Relaxed structures: I4/mcm CsN3(100) on Fd-3m Si(111)

1 cell of CsN3(100) on 4 of Si(111), with [010] along [1-21]; the film is strained by +2.4% and −3.7% in the plane and +1.8% along its normal. The learned potential PET-MAD placed the film on the substrate, for up to three pairs of terminations. DFT then relaxed up to 6 Å on each side of the interface, with the rest of the substrate held and the rest of the film rigid, and the same atoms of each slab alone.

The interface (12 Cs, 4 H, 36 N and 64 Si atoms), relaxed in r2SCAN+rVV10:
116
Lattice="0 6.6516 0 -7.6806 0 0 0 0 57.6" pbc="T T F"
H -7.669 0.006 6.574
H -3.829 0.006 6.574
H -5.749 3.332 6.574
H -1.909 3.332 6.574
Si -7.672 0.004 8.067
Si -3.832 0.004 8.067
Si -5.752 3.33 8.067
Si -1.912 3.33 8.067
Si -5.753 1.111 8.823
Si -1.913 1.111 8.823
Si -7.673 4.437 8.823
Si -3.833 4.437 8.823
Si -5.751 1.112 11.173
Si -1.911 1.112 11.173
Si -7.671 4.438 11.173
Si -3.831 4.438 11.173
Si -7.671 2.22 11.952
Si -3.831 2.22 11.952
Si -5.751 5.546 11.952
Si -1.911 5.546 11.952
Si -3.84 2.217 14.299
Si 0 2.217 14.299
Si -5.76 5.543 14.299
Si -1.92 5.543 14.299
Si -3.84 0 15.083
Si 0 0 15.083
Si -5.76 3.326 15.083
Si -1.92 3.326 15.083
Si -3.84 0 17.434
Si 0 0 17.434
Si -5.76 3.326 17.434
Si -1.92 3.326 17.434
Si -5.76 1.109 18.218
Si -1.92 1.109 18.218
Si -3.84 4.434 18.218
Si 0 4.434 18.218
Si -5.76 1.109 20.57
Si -1.92 1.109 20.57
Si -3.84 4.434 20.57
Si 0 4.434 20.57
Si -3.84 2.217 21.354
Si 0 2.217 21.354
Si -5.76 5.543 21.354
Si -1.92 5.543 21.354
Si -3.84 2.217 23.706
Si 0 2.217 23.706
Si -5.76 5.543 23.706
Si -1.92 5.543 23.706
Si -3.84 0 24.489
Si 0 0 24.489
Si -5.76 3.326 24.489
Si -1.92 3.326 24.489
Si -3.84 0.007 26.847
Si -0.002 0.006 26.849
Si -5.758 3.323 26.842
Si -1.918 3.317 26.849
Si -5.762 1.111 27.638
Si -7.678 4.438 27.63
Si -3.837 4.44 27.627
Si -1.922 1.103 27.657
Si -5.761 1.23 29.989
Si -1.925 1.201 30.017
Si -7.645 4.33 29.997
Si -3.82 4.339 29.993
Si -5.735 5.601 30.569
Si -1.886 5.557 30.597
Si -3.847 2.197 31.003
Si -0.002 2.182 31.002
N -5.772 5.603 32.435
N -1.938 5.495 32.465
N -5.126 6.053 33.318
N -1.304 5.129 33.393
Cs -1.974 1.655 33.993
Cs -5.822 2.84 33.977
N -4.564 6.428 34.268
N -0.764 4.825 34.382
N -3.643 3.163 36.437
N -7.665 1.26 36.507
Cs -5.57 5.608 37.078
N -7.384 2.077 37.306
N -3.795 2.352 37.276
Cs -1.692 5.41 37.384
N -3.949 1.54 38.115
N -7.099 2.895 38.106
N -3.958 4.859 39.614
N -7.12 6.223 39.609
Cs -1.685 2.214 40.383
N -7.451 5.543 40.518
N -3.607 5.54 40.513
Cs -5.532 2.215 40.648
N -0.109 4.866 41.423
N -3.258 6.221 41.413
N -0.118 1.534 42.922
N -3.28 2.897 42.917
Cs -5.525 5.54 43.691
N -7.447 2.214 43.82
N -3.611 2.217 43.825
Cs -1.691 5.541 43.956
N -3.949 1.54 44.73
N -7.099 2.895 44.721
N -3.958 4.859 46.229
N -7.12 6.223 46.224
Cs -1.685 2.223 47.047
N -7.311 5.462 47.097
N -3.738 5.628 47.088
Cs -5.526 2.214 47.271
N -3.52 6.401 47.949
N -7.502 4.694 47.969
N -7.553 1.259 49.562
N -3.506 3.189 49.572
N -7.461 2.203 50.271
N -3.561 2.239 50.277
Cs -5.513 5.559 50.328
Cs -1.67 5.535 50.424
N -3.622 1.301 50.969
N -7.365 3.134 50.969

The strained slab of I4/mcm CsN3(100) alone (12 Cs and 36 N atoms), relaxed in r2SCAN+rVV10:
48
Lattice="0 6.6516 0 -7.6806 0 0 0 0 30.72" pbc="T T F"
N -3.58 4.609 6.549
N -7.327 6.481 6.55
Cs -1.619 2.216 7.139
N -7.41 5.545 7.247
N -3.507 5.546 7.245
Cs -5.459 2.224 7.252
N -7.489 4.598 7.958
N -3.438 6.494 7.955
N -7.466 1.348 9.576
N -3.457 3.086 9.585
Cs -5.462 5.544 10.256
N -7.251 2.124 10.439
N -3.665 2.309 10.448
Cs -1.624 5.545 10.494
N -3.879 1.538 11.308
N -7.029 2.893 11.299
N -3.888 4.857 12.807
N -7.05 6.221 12.802
Cs -1.615 2.212 13.576
N -7.381 5.541 13.711
N -3.537 5.537 13.706
Cs -5.462 2.213 13.842
N -0.039 4.864 14.616
N -3.188 6.218 14.606
N -0.048 1.532 16.115
N -3.209 2.895 16.11
Cs -5.455 5.538 16.884
N -7.377 2.212 17.013
N -3.541 2.215 17.018
Cs -1.621 5.539 17.149
N -3.879 1.538 17.924
N -7.029 2.893 17.914
N -3.888 4.857 19.422
N -7.05 6.221 19.417
Cs -1.615 2.221 20.24
N -7.241 5.46 20.29
N -3.668 5.626 20.281
Cs -5.456 2.212 20.464
N -3.45 6.399 21.142
N -7.432 4.692 21.162
N -7.483 1.257 22.755
N -3.436 3.187 22.765
N -7.391 2.201 23.464
N -3.491 2.237 23.47
Cs -5.443 5.557 23.521
Cs -1.6 5.533 23.617
N -3.552 1.299 24.162
N -7.295 3.132 24.162
